Relaxed structures from a DFT study of the gas-phase ligand exchange Ta(CH3)3Cl2 + BH3 → TaH(CH3)2Cl2 + BH2CH3

They can include metastable forms and fragments. Learned potentials proposed many of the starting structures.

The products' complex (1 B, 3 C, 2 Cl, 12 H and 1 Ta atoms, singlet), relaxed in ωB97X-D3(BJ):
19
pbc="F F F"
Ta 0.25 0.259 -0.761
C 0.485 0.829 3.018
H 0.126 1.827 3.316
H 1.514 0.72 3.396
H -0.14 0.083 3.535
C -1.094 -1.399 -0.429
H -1.332 -1.627 0.618
H -0.645 -2.29 -0.9
H -2.028 -1.182 -0.973
C -0.095 -0.33 -2.828
H 0.251 -1.355 -3.035
H 0.489 0.358 -3.466
H -1.153 -0.245 -3.122
Cl -0.711 2.279 -1.334
Cl 2.468 -0.258 -1.147
B 0.432 0.649 1.457
H -0.72 0.733 0.921
H 0.803 -0.485 1.009
H 1.103 1.434 0.727

An intermediate (1 B, 3 C, 2 Cl, 12 H and 1 Ta atoms, singlet), relaxed in ωB97X-D3(BJ):
19
pbc="F F F"
Ta -0.068 0.945 0.111
C 0.86 0.402 1.973
H 0.155 0.105 2.762
H 1.58 -0.418 1.828
H 1.396 1.311 2.299
C -1.932 0.536 -0.879
H -2.751 0.244 -0.206
H -2.204 1.484 -1.378
H -1.809 -0.255 -1.634
C 1.109 -0.718 -1.118
H 1.612 -1.538 -1.648
H 1.948 -0.155 -0.657
H 0.694 -0.095 -1.938
Cl -1.216 2.522 1.308
Cl 1.217 2.466 -1.074
B 0.082 -1.587 -0.155
H -0.731 -2.178 -0.82
H -0.638 -0.826 0.584
H 0.699 -2.246 0.643

The reactants' complex (1 B, 3 C, 2 Cl, 12 H and 1 Ta atoms, singlet), relaxed in ωB97X-D3(BJ):
19
pbc="F F F"
Ta -0.039 -0.075 -0.521
C 2.094 0.125 -0.384
H 2.464 1.147 -0.559
H 2.501 -0.533 -1.173
H 2.463 -0.216 0.596
C -1.686 1.276 -0.261
H -1.434 2.334 -0.428
H -2.437 0.973 -1.013
H -2.124 1.177 0.744
C -0.668 -2.072 -1.035
H -0.738 -2.185 -2.127
H 0.047 -2.818 -0.648
H -1.652 -2.296 -0.591
Cl 0.085 0.567 -2.725
Cl -0.287 -1.125 1.724
B 0.277 0.679 2.124
H 1.366 0.632 2.618
H -0.62 1.238 2.686
H 0.389 1.174 0.972
